Relaxed structures from a DFT study of these cases:
- tetrakis(dimethylamido)hafnium adsorbed on a full inhibitor layer of 2,2,6,6-tetramethyl-3,5-heptanedione (enol) (bound by Hthd → C11H19O2* + ½ H2; 1.9 per nm²) on bare Ru(0001)
- the reaction Hf(NMe2)4 → C8H23HfN4* + H* (by C-H scission; Hf(NMe2)4 = tetrakis(dimethylamido)hafnium) at a full inhibitor layer of 2,2,6,6-tetramethyl-3,5-heptanedione (enol) (bound by Hthd → C11H19O2* + ½ H2; 1.9 per nm²) on bare Ru(0001)
- the reaction [C11H19O2]* + Hf(NMe2)4 → NMe2* + [C11H19O2]Hf(NMe2)3* (Hf(NMe2)4 = tetrakis(dimethylamido)hafnium) at a full inhibitor layer of 2,2,6,6-tetramethyl-3,5-heptanedione (enol) (bound by Hthd → C11H19O2* + ½ H2; 1.9 per nm²) on bare Ru(0001)
- the reaction Hf(NMe2)4 → Hf(NMe2)3* + NMe2* (Hf(NMe2)4 = tetrakis(dimethylamido)hafnium) at a full inhibitor layer of 2,2,6,6-tetramethyl-3,5-heptanedione (enol) (bound by Hthd → C11H19O2* + ½ H2; 1.9 per nm²) on bare Ru(0001)
- tetrakis(dimethylamido)hafnium adsorbed on a full inhibitor layer of 2,2,6,6-tetramethyl-3,5-heptanedione (enol) (bound by Hthd → C11H19O2* + ½ H2; 1.9 per nm²), less one molecule per cell, on bare Ru(0001)
- the reaction Hf(NMe2)4 → C8H23HfN4* + H* (by C-H scission; Hf(NMe2)4 = tetrakis(dimethylamido)hafnium) at a full inhibitor layer of 2,2,6,6-tetramethyl-3,5-heptanedione (enol) (bound by Hthd → C11H19O2* + ½ H2; 1.9 per nm²), less one molecule per cell, on bare Ru(0001)

They can include metastable forms and reference structures, such as a clean host or a free molecule. Learned potentials proposed many of the starting structures, and made any amorphous part.

A slab (C22H38O4Ru100), relaxed in r2SCAN+rVV10 with the first 50 atoms held:
164
Lattice="13.485 0 0 -6.7425 11.6784 0 0 0 25" pbc="T T F"
Ru 0 1.557 6
Ru 2.697 1.557 6
Ru 5.394 1.557 6
Ru 8.091 1.557 6
Ru 10.788 1.557 6
Ru -1.349 3.893 6
Ru 1.348 3.893 6
Ru 4.045 3.893 6
Ru 6.742 3.893 6
Ru 9.439 3.893 6
Ru -2.697 6.229 6
Ru 0 6.229 6
Ru 2.697 6.229 6
Ru 5.394 6.229 6
Ru 8.091 6.229 6
Ru -4.046 8.564 6
Ru -1.349 8.564 6
Ru 1.348 8.564 6
Ru 4.045 8.564 6
Ru 6.742 8.564 6
Ru -5.394 10.9 6
Ru -2.697 10.9 6
Ru 0 10.9 6
Ru 2.697 10.9 6
Ru 5.394 10.9 6
Ru 1.348 0.779 8.126
Ru 4.045 0.779 8.126
Ru 6.742 0.779 8.126
Ru 9.439 0.779 8.126
Ru 12.136 0.779 8.126
Ru 0 3.114 8.126
Ru 2.697 3.114 8.126
Ru 5.394 3.114 8.126
Ru 8.091 3.114 8.126
Ru 10.788 3.114 8.126
Ru -1.349 5.45 8.126
Ru 1.348 5.45 8.126
Ru 4.045 5.45 8.126
Ru 6.742 5.45 8.126
Ru 9.439 5.45 8.126
Ru -2.697 7.786 8.126
Ru 0 7.786 8.126
Ru 2.697 7.786 8.126
Ru 5.394 7.786 8.126
Ru 8.091 7.786 8.126
Ru -4.046 10.121 8.126
Ru -1.349 10.121 8.126
Ru 1.348 10.121 8.126
Ru 4.045 10.121 8.126
Ru 6.742 10.121 8.126
Ru -1.35 3.897 10.25
Ru 4.039 3.892 10.249
Ru 6.745 3.896 10.248
Ru 9.44 3.895 10.249
Ru 2.694 6.23 10.249
Ru 5.391 6.233 10.235
Ru -1.35 8.55 10.242
Ru 1.348 8.57 10.242
Ru 6.741 8.568 10.249
Ru -2.695 10.906 10.245
Ru -0.008 1.555 10.267
Ru 2.702 1.55 10.272
Ru 5.385 1.556 10.255
Ru 8.083 1.556 10.25
Ru 10.799 1.556 10.26
Ru 1.342 3.893 10.257
Ru -2.698 6.232 10.252
Ru 0.003 6.227 10.252
Ru 8.095 6.234 10.253
Ru -4.045 8.572 10.257
Ru 4.045 8.572 10.253
Ru -5.388 10.903 10.259
Ru -0.002 10.913 10.257
Ru 2.697 10.904 10.268
Ru 5.389 10.899 10.267
Ru 1.345 0.805 12.292
Ru 6.708 0.781 12.346
Ru 9.404 0.8 12.293
Ru 0.003 3.143 12.301
Ru 2.662 3.132 12.308
Ru 5.39 3.159 12.29
Ru 8.098 3.152 12.27
Ru 10.798 3.152 12.285
Ru 1.348 5.449 12.306
Ru 9.434 5.437 12.305
Ru -1.348 5.451 12.303
Ru 4.026 5.476 12.284
Ru 6.763 5.475 12.279
Ru 5.388 7.727 12.277
Ru -2.705 7.755 12.301
Ru 0.019 7.757 12.286
Ru 2.67 7.771 12.298
Ru 8.099 7.763 12.292
Ru -4.026 10.127 12.304
Ru -1.307 10.071 12.287
Ru 1.359 10.099 12.286
Ru 6.767 10.105 12.328
Ru 12.139 0.779 12.356
Ru 4.037 10.096 12.386
Ru 4.006 0.793 12.492
H 5.268 3.948 14.228
O 6.192 0.89 14.335
H 8.759 1.49 14.266
O 6.697 9.754 14.436
O -1.26 9.913 14.372
O 11.967 0.593 14.457
C 4.886 1.125 14.463
C -2.839 11.656 14.529
H 2.904 3.297 14.562
C 4.339 10.037 14.621
H 10.235 2.361 14.847
H 6.919 6.862 14.832
C 4.293 11.473 14.797
H 4.333 6.743 14.901
H -3.679 8.034 14.902
C 5.584 9.336 14.863
C -2.285 10.388 14.931
H 2.984 0.243 15.032
H 3.484 9.537 15.048
C 9.425 1.687 15.137
H 1.551 10.785 15.092
H 6.582 3.138 15.151
C 5.536 3.439 15.187
H -1.989 7.734 15.339
C 4.604 2.272 15.48
C 3.168 2.782 15.502
C 9.953 0.385 15.723
H 2.424 2.004 15.677
C -2.938 8.133 15.705
C 6.867 7.374 15.8
H 8.781 2.203 15.856
H 5.414 4.232 15.931
C 4.375 7.284 15.852
H 7.757 7.989 15.9
C 5.594 8.208 15.912
H -4.887 10.13 15.929
H 3.427 7.808 15.982
C 2.037 11.128 16.013
C -2.785 9.599 16.14
H 3.058 3.532 16.291
H -3.271 7.523 16.549
H 6.878 6.614 16.585
H 2.337 10.259 16.603
H 1.281 11.671 16.584
H 4.454 6.55 16.659
C -4.108 10.118 16.695
H 11.487 1.449 16.842
H -0.739 9.293 16.812
H 5.966 1.296 16.864
C 4.964 1.728 16.873
C 10.692 0.728 17.033
H -4.014 11.123 17.111
H 4.253 0.964 17.189
C -1.682 9.666 17.213
C 5.591 8.934 17.275
H 6.391 9.676 17.333
H 4.636 9.429 17.451
H -4.439 9.46 17.503
H 4.385 11.521 17.496
H 4.938 2.536 17.609
H -1.53 10.684 17.573
H 9.979 1.165 17.736
H 5.744 8.2 18.069
H -1.972 9.042 18.061

A slab (C30H62HfN4O4Ru100), relaxed in r2SCAN+rVV10 with the first 50 atoms held:
201
Lattice="13.485 0 0 -6.7425 11.6784 0 0 0 27.5" pbc="T T F"
Ru 0 1.557 6
Ru 2.697 1.557 6
Ru 5.394 1.557 6
Ru 8.091 1.557 6
Ru 10.788 1.557 6
Ru -1.349 3.893 6
Ru 1.348 3.893 6
Ru 4.045 3.893 6
Ru 6.742 3.893 6
Ru 9.439 3.893 6
Ru -2.697 6.229 6
Ru 0 6.229 6
Ru 2.697 6.229 6
Ru 5.394 6.229 6
Ru 8.091 6.229 6
Ru -4.046 8.564 6
Ru -1.349 8.564 6
Ru 1.348 8.564 6
Ru 4.045 8.564 6
Ru 6.742 8.564 6
Ru -5.394 10.9 6
Ru -2.697 10.9 6
Ru 0 10.9 6
Ru 2.697 10.9 6
Ru 5.394 10.9 6
Ru 1.348 0.779 8.126
Ru 4.045 0.779 8.126
Ru 6.742 0.779 8.126
Ru 9.439 0.779 8.126
Ru 12.136 0.779 8.126
Ru 0 3.114 8.126
Ru 2.697 3.114 8.126
Ru 5.394 3.114 8.126
Ru 8.091 3.114 8.126
Ru 10.788 3.114 8.126
Ru -1.349 5.45 8.126
Ru 1.348 5.45 8.126
Ru 4.045 5.45 8.126
Ru 6.742 5.45 8.126
Ru 9.439 5.45 8.126
Ru -2.697 7.786 8.126
Ru 0 7.786 8.126
Ru 2.697 7.786 8.126
Ru 5.394 7.786 8.126
Ru 8.091 7.786 8.126
Ru -4.046 10.121 8.126
Ru -1.349 10.121 8.126
Ru 1.348 10.121 8.126
Ru 4.045 10.121 8.126
Ru 6.742 10.121 8.126
Ru 5.39 1.554 10.245
Ru 8.094 1.559 10.248
Ru -1.349 3.893 10.234
Ru 1.349 3.878 10.25
Ru 4.047 3.889 10.238
Ru 6.745 3.89 10.241
Ru 9.441 3.894 10.249
Ru 2.7 6.234 10.244
Ru 5.394 6.234 10.246
Ru 8.094 6.231 10.245
Ru -4.048 8.564 10.24
Ru -1.357 8.561 10.244
Ru 1.33 8.562 10.249
Ru -0.008 1.552 10.269
Ru 2.7 1.553 10.258
Ru 10.8 1.554 10.259
Ru -2.69 6.238 10.255
Ru -0.001 6.233 10.261
Ru 4.044 8.569 10.281
Ru 6.738 8.564 10.253
Ru -5.389 10.904 10.253
Ru -2.693 10.908 10.271
Ru -0.004 10.899 10.253
Ru 2.702 10.902 10.257
Ru 5.39 10.897 10.273
Ru 1.368 0.803 12.293
Ru 6.759 0.8 12.309
Ru 9.432 0.795 12.28
Ru 0.003 3.11 12.29
Ru 2.698 3.106 12.286
Ru 8.12 3.144 12.27
Ru 5.359 3.158 12.277
Ru 10.801 3.152 12.287
Ru -1.378 5.417 12.317
Ru 1.372 5.397 12.291
Ru 6.75 5.445 12.285
Ru 9.435 5.441 12.303
Ru 4.077 5.45 12.283
Ru 5.395 7.723 12.292
Ru -2.725 7.767 12.308
Ru 2.673 7.796 12.33
Ru 8.107 7.754 12.285
Ru -4.05 10.105 12.282
Ru -1.32 10.13 12.319
Ru 1.361 10.145 12.275
Ru 6.783 10.108 12.325
Ru 4.035 0.786 12.39
Ru 12.146 0.781 12.368
Ru 0.041 7.743 12.405
Ru 4.053 10.115 12.408
H -1.379 6.984 13.36
H 1.172 4.947 14.108
H 2.003 8.06 14.317
O 11.967 0.518 14.448
O 6.582 1.273 14.381
H 9.025 1.749 14.42
C 0.895 7.789 14.402
O 6.8 9.826 14.444
O -1.272 10.262 14.446
C 4.283 0.649 14.631
H 2.649 5.948 14.6
C 4.442 9.911 14.598
H 1.444 10.966 14.631
H 5.984 4.364 14.711
C 4.277 11.356 14.685
C 5.424 1.542 14.815
H 0.399 8.676 14.807
C 1.653 5.615 14.929
H 6.389 6.557 14.87
H -4.327 9.284 14.876
C 5.732 9.358 14.922
H 3.556 3.571 15.033
H 3.616 9.373 15.038
C -2.172 10.951 14.988
H 3.393 1.027 15.11
H 7.748 7.643 15.148
H -2.82 8.363 15.118
H -2.41 5.042 15.165
H 10.493 2.235 15.291
H -0.59 3.698 15.308
N 0.797 6.689 15.303
C 9.585 1.635 15.363
H 7.317 3.415 15.379
H 9.647 6.01 15.456
C 9.906 0.173 15.642
C 6.312 3.785 15.582
H 4.071 7.191 15.582
C 6.854 7.22 15.604
C -3.55 9.017 15.601
C 1.89 11.014 15.634
H 1.781 4.874 15.722
H 0.705 2.623 15.816
C 5.329 2.657 15.873
C 3.926 3.244 16.011
C -3.077 5.393 15.964
C 5.876 8.311 16.038
H 2.057 9.997 15.992
H 8.946 2.039 16.152
C -0.187 3.161 16.18
C -2.886 10.274 16.159
H -4.765 11.382 16.163
H 1.143 11.473 16.285
H 3.209 2.542 16.439
H 6.351 4.459 16.441
H 9.898 4.512 16.384
C 4.557 7.656 16.443
H -4.024 8.462 16.41
H -0.935 2.405 16.453
H 7.158 6.622 16.468
H 3.966 4.117 16.669
H -1.061 9.219 16.691
C -3.942 11.139 16.843
H 3.86 8.362 16.902
Hf -0.315 6.022 16.962
N -2.355 6.139 16.976
H 7.446 9.475 16.972
C 10.527 0.077 17.052
H 11.492 0.586 17.096
H 6.766 1.604 17.134
H 3.212 0.39 17.238
C 5.748 1.994 17.201
H 4.759 6.871 17.177
C 6.478 9.059 17.24
C -1.799 9.865 17.169
N 0.123 4.059 17.277
H 3.923 10.713 17.345
H 5.079 1.179 17.476
H 1.484 8.491 17.625
H 5.837 9.873 17.58
H -1.28 10.732 17.582
H -4.358 10.586 17.688
H 9.854 0.544 17.775
H 9.382 7.032 17.771
H 5.716 2.742 17.997
H -2.261 9.313 17.99
C -3.213 6.471 18.09
H 6.613 8.357 18.068
H 1.532 2.768 18.173
C 0.629 3.346 18.425
H 9.902 5.566 18.601
N 0.312 7.044 18.575
C 1.168 8.209 18.631
H -0.108 2.628 18.819
H -2.685 7.082 18.825
H 0.648 9.07 19.077
H 0.894 4.037 19.228
H 2.07 8.02 19.231
H -0.809 5.756 19.806
C -0.153 6.631 19.884
H -0.724 7.427 20.383
H 0.683 6.357 20.543

A slab (C30H62HfN4O4Ru100), relaxed in r2SCAN+rVV10 with the first 50 atoms held:
201
Lattice="13.485 0 0 -6.7425 11.6784 0 0 0 27.5" pbc="T T F"
Ru 0 1.557 6
Ru 2.697 1.557 6
Ru 5.394 1.557 6
Ru 8.091 1.557 6
Ru 10.788 1.557 6
Ru -1.349 3.893 6
Ru 1.348 3.893 6
Ru 4.045 3.893 6
Ru 6.742 3.893 6
Ru 9.439 3.893 6
Ru -2.697 6.229 6
Ru 0 6.229 6
Ru 2.697 6.229 6
Ru 5.394 6.229 6
Ru 8.091 6.229 6
Ru -4.046 8.564 6
Ru -1.349 8.564 6
Ru 1.348 8.564 6
Ru 4.045 8.564 6
Ru 6.742 8.564 6
Ru -5.394 10.9 6
Ru -2.697 10.9 6
Ru 0 10.9 6
Ru 2.697 10.9 6
Ru 5.394 10.9 6
Ru 1.348 0.779 8.126
Ru 4.045 0.779 8.126
Ru 6.742 0.779 8.126
Ru 9.439 0.779 8.126
Ru 12.136 0.779 8.126
Ru 0 3.114 8.126
Ru 2.697 3.114 8.126
Ru 5.394 3.114 8.126
Ru 8.091 3.114 8.126
Ru 10.788 3.114 8.126
Ru -1.349 5.45 8.126
Ru 1.348 5.45 8.126
Ru 4.045 5.45 8.126
Ru 6.742 5.45 8.126
Ru 9.439 5.45 8.126
Ru -2.697 7.786 8.126
Ru 0 7.786 8.126
Ru 2.697 7.786 8.126
Ru 5.394 7.786 8.126
Ru 8.091 7.786 8.126
Ru -4.046 10.121 8.126
Ru -1.349 10.121 8.126
Ru 1.348 10.121 8.126
Ru 4.045 10.121 8.126
Ru 6.742 10.121 8.126
Ru 2.683 1.571 10.228
Ru 5.399 1.559 10.228
Ru -1.355 3.894 10.241
Ru 4.034 3.895 10.209
Ru -0.01 6.231 10.229
Ru 5.396 6.234 10.248
Ru 1.341 8.548 10.244
Ru -4.051 8.562 10.242
Ru 6.745 8.567 10.248
Ru 0.004 10.895 10.245
Ru -0.009 1.559 10.258
Ru 8.093 1.558 10.252
Ru 10.788 1.557 10.259
Ru 1.334 3.902 10.256
Ru 6.73 3.889 10.25
Ru 9.435 3.893 10.257
Ru -2.693 6.233 10.261
Ru 2.698 6.235 10.251
Ru 8.095 6.238 10.254
Ru -1.35 8.564 10.258
Ru 4.053 8.58 10.274
Ru -5.396 10.906 10.258
Ru -2.698 10.924 10.257
Ru 2.694 10.905 10.28
Ru 5.389 10.896 10.275
Ru 1.373 0.828 12.281
Ru 4.007 0.814 12.35
Ru 9.443 0.776 12.291
Ru 12.159 0.806 12.328
Ru 0.011 3.142 12.289
Ru 8.059 3.071 12.309
Ru 10.792 3.148 12.295
Ru 2.655 3.15 12.276
Ru 5.37 3.15 12.342
Ru -1.354 5.433 12.32
Ru 1.361 5.44 12.285
Ru 4.067 5.438 12.277
Ru 9.447 5.449 12.296
Ru 6.749 5.481 12.294
Ru 2.752 7.747 12.302
Ru 5.409 7.74 12.286
Ru -2.728 7.762 12.305
Ru 8.108 7.754 12.289
Ru -4.031 10.117 12.301
Ru 1.376 10.062 12.318
Ru 6.761 10.117 12.323
Ru -1.331 10.201 12.277
Ru 6.821 0.739 12.44
Ru -0.001 7.831 12.405
Ru 4.082 10.136 12.419
H -1.35 6.976 13.37
O 7.169 2.131 14.078
O -0.955 11.375 14.077
H 1.166 9.549 14.25
H -4.401 10.353 14.234
H 1.814 6.168 14.254
C 0.416 8.67 14.348
C 4.662 0.439 14.369
O 12.182 0.78 14.435
C 4.769 1.885 14.36
C 5.954 2.737 14.352
H 2.842 7.649 14.441
O 6.773 9.994 14.447
H 9.617 2.41 14.508
H 7.177 5.36 14.516
H -2.781 9.489 14.507
H 4.685 5.277 14.742
H -0.484 9.151 14.732
C 4.433 10.298 14.681
C 11.191 0.081 14.812
H 3.91 2.375 14.797
C -3.548 10.142 14.932
H 8.285 0.203 14.978
H 2.031 1.033 15.009
C 2.063 7.015 14.951
H 8.174 4.031 15.114
C 5.721 9.745 15.072
H 3.597 9.854 15.205
H -0.051 4.643 15.255
C 7.292 4.626 15.335
H 6.109 7.056 15.314
N 0.914 7.766 15.333
H 11.09 2.725 15.448
H -2.174 5.374 15.409
H -3.594 6.403 15.396
C -2.972 11.459 15.441
C 10.109 2.25 15.478
C 6.052 3.761 15.506
H 7.632 7.916 15.513
C 4.815 4.648 15.635
H 1.441 3.83 15.691
H -4.036 9.578 15.729
C 10.229 0.765 15.799
H 3.897 4.075 15.781
H 2.566 6.544 15.801
C 8.857 0.108 15.902
C 2.613 0.684 15.873
C 6.685 7.677 16.001
C 0.475 4.173 16.098
C -2.848 5.937 16.062
H 9.499 2.741 16.24
H 7.484 5.203 16.24
H 2.181 10.728 16.16
H 2.959 1.557 16.432
H -0.1 3.277 16.381
H 3.982 7.93 16.367
C 5.904 8.936 16.363
H -1.329 10.394 16.409
H 1.935 0.129 16.522
H 4.93 5.309 16.5
H 8.285 0.594 16.697
H 7.012 2.236 16.731
H 10.108 5.218 16.707
C -2.088 11.138 16.662
C 6.204 2.963 16.814
N -2.134 6.929 16.843
H 6.889 7.105 16.909
H -5.756 9.983 16.886
H 5.167 0.351 17.025
H 5.279 2.432 17.049
Hf -0.095 6.968 16.978
C 4.599 8.525 17.038
H 11.945 1.078 17.116
C 10.934 0.67 17.17
N 0.651 5.094 17.205
H -3.846 8.122 17.18
C 6.759 9.769 17.332
H 4.008 9.375 17.38
H -2.708 10.741 17.47
H 4.238 11.322 17.531
H 6.426 3.638 17.645
H 6.288 10.713 17.6
C -3.037 7.625 17.734
H 10.364 1.255 17.896
H 4.826 7.91 17.913
H 1.509 9.634 17.918
H 2.389 4.163 17.961
H 6.92 9.191 18.246
C 1.39 4.494 18.29
H -2.51 8.388 18.311
H -3.523 6.931 18.441
N 0.367 8.036 18.622
H 0.876 3.607 18.692
C 1.111 9.25 18.857
H 1.529 5.206 19.107
H 0.477 10.033 19.3
H 1.954 9.084 19.544
H -0.776 6.571 19.616
C -0.204 7.483 19.835
H -0.894 8.188 20.322
H 0.57 7.213 20.567

A slab (C22H38O4Ru100), relaxed in r2SCAN+rVV10 with the first 50 atoms held:
164
Lattice="13.485 0 0 -6.7425 11.6784 0 0 0 25" pbc="T T F"
Ru 0 1.557 6
Ru 2.697 1.557 6
Ru 5.394 1.557 6
Ru 8.091 1.557 6
Ru 10.788 1.557 6
Ru -1.349 3.893 6
Ru 1.348 3.893 6
Ru 4.045 3.893 6
Ru 6.742 3.893 6
Ru 9.439 3.893 6
Ru -2.697 6.229 6
Ru 0 6.229 6
Ru 2.697 6.229 6
Ru 5.394 6.229 6
Ru 8.091 6.229 6
Ru -4.046 8.564 6
Ru -1.349 8.564 6
Ru 1.348 8.564 6
Ru 4.045 8.564 6
Ru 6.742 8.564 6
Ru -5.394 10.9 6
Ru -2.697 10.9 6
Ru 0 10.9 6
Ru 2.697 10.9 6
Ru 5.394 10.9 6
Ru 1.348 0.779 8.126
Ru 4.045 0.779 8.126
Ru 6.742 0.779 8.126
Ru 9.439 0.779 8.126
Ru 12.136 0.779 8.126
Ru 0 3.114 8.126
Ru 2.697 3.114 8.126
Ru 5.394 3.114 8.126
Ru 8.091 3.114 8.126
Ru 10.788 3.114 8.126
Ru -1.349 5.45 8.126
Ru 1.348 5.45 8.126
Ru 4.045 5.45 8.126
Ru 6.742 5.45 8.126
Ru 9.439 5.45 8.126
Ru -2.697 7.786 8.126
Ru 0 7.786 8.126
Ru 2.697 7.786 8.126
Ru 5.394 7.786 8.126
Ru 8.091 7.786 8.126
Ru -4.046 10.121 8.126
Ru -1.349 10.121 8.126
Ru 1.348 10.121 8.126
Ru 4.045 10.121 8.126
Ru 6.742 10.121 8.126
Ru 2.683 1.565 10.233
Ru 5.395 1.556 10.225
Ru 8.09 1.56 10.25
Ru -1.353 3.897 10.25
Ru 4.03 3.897 10.216
Ru -4.045 8.559 10.248
Ru -1.35 8.563 10.249
Ru 1.353 8.562 10.246
Ru 6.743 8.567 10.247
Ru -0.008 1.561 10.26
Ru 10.791 1.557 10.254
Ru 1.333 3.906 10.26
Ru 6.729 3.89 10.25
Ru 9.436 3.895 10.259
Ru -2.699 6.232 10.261
Ru -0.001 6.231 10.253
Ru 2.696 6.239 10.262
Ru 5.391 6.231 10.258
Ru 8.096 6.236 10.258
Ru 4.05 8.573 10.261
Ru -5.393 10.904 10.26
Ru -2.692 10.915 10.257
Ru -0.004 10.89 10.25
Ru 2.694 10.903 10.252
Ru 5.391 10.897 10.268
Ru 1.372 0.822 12.286
Ru 9.442 0.763 12.276
Ru 12.154 0.804 12.325
Ru 0.012 3.145 12.297
Ru 2.653 3.142 12.28
Ru 5.37 3.143 12.327
Ru 8.059 3.066 12.307
Ru 10.79 3.142 12.298
Ru -1.35 5.456 12.308
Ru 1.343 5.47 12.307
Ru 4.033 5.46 12.302
Ru 6.747 5.476 12.297
Ru 9.455 5.456 12.296
Ru 5.391 7.741 12.289
Ru -2.687 7.758 12.293
Ru 0.01 7.778 12.304
Ru 2.694 7.775 12.311
Ru 8.103 7.754 12.289
Ru -4.028 10.109 12.306
Ru 1.38 10.081 12.288
Ru 6.757 10.12 12.32
Ru -1.3 10.158 12.311
Ru 6.811 0.731 12.424
Ru 4.009 0.805 12.359
Ru 4.059 10.121 12.408
O 7.15 2.104 14.061
O -0.941 11.341 14.078
C 5.932 2.7 14.343
H -4.391 10.267 14.253
C 4.669 0.387 14.379
O 12.132 0.782 14.435
C 4.755 1.833 14.365
O 6.737 9.992 14.441
H 9.61 2.402 14.523
H 7.161 5.312 14.48
H -2.749 9.431 14.503
C 4.389 10.295 14.641
H 4.654 5.233 14.722
C 11.151 0.069 14.806
H 3.894 2.315 14.808
H 8.299 0.057 14.854
C -3.525 10.068 14.939
H 2.024 0.937 15.032
C 5.662 9.705 15.016
H 8.154 3.979 15.074
H 6.121 7.005 15.115
H 3.542 9.84 15.134
C 7.28 4.581 15.302
C -2.958 11.389 15.447
C 10.06 2.213 15.508
H 11.044 2.685 15.529
C 6.034 3.727 15.49
H 7.602 7.9 15.464
C 4.798 4.612 15.618
H -3.995 9.494 15.743
C 8.795 0.044 15.826
C 10.164 0.718 15.789
H 3.882 4.041 15.778
C 2.618 0.595 15.89
C 6.632 7.605 15.87
H 3.876 7.787 16.012
H 7.489 5.163 16.198
C 5.784 8.81 16.249
H 2.111 10.688 16.171
H 9.425 2.686 16.258
H -1.274 10.362 16.369
H 1.954 0.023 16.54
H 8.151 0.576 16.527
H 2.953 1.47 16.451
H 4.916 5.284 16.471
H 7.013 2.228 16.734
C -2.057 11.066 16.654
C 6.191 2.94 16.805
H 6.792 6.992 16.758
C 4.441 8.316 16.785
H 5.163 0.289 17.04
H 5.275 2.395 17.038
H 7.542 9.857 16.963
C 10.818 0.57 17.18
H 11.831 0.975 17.185
H 3.82 9.123 17.176
C 6.546 9.603 17.325
H -2.655 10.624 17.455
H 4.098 11.208 17.502
H 6.395 3.625 17.631
H 4.621 7.616 17.604
H 6.039 10.522 17.612
H 10.219 1.131 17.902
H 6.651 8.976 18.214
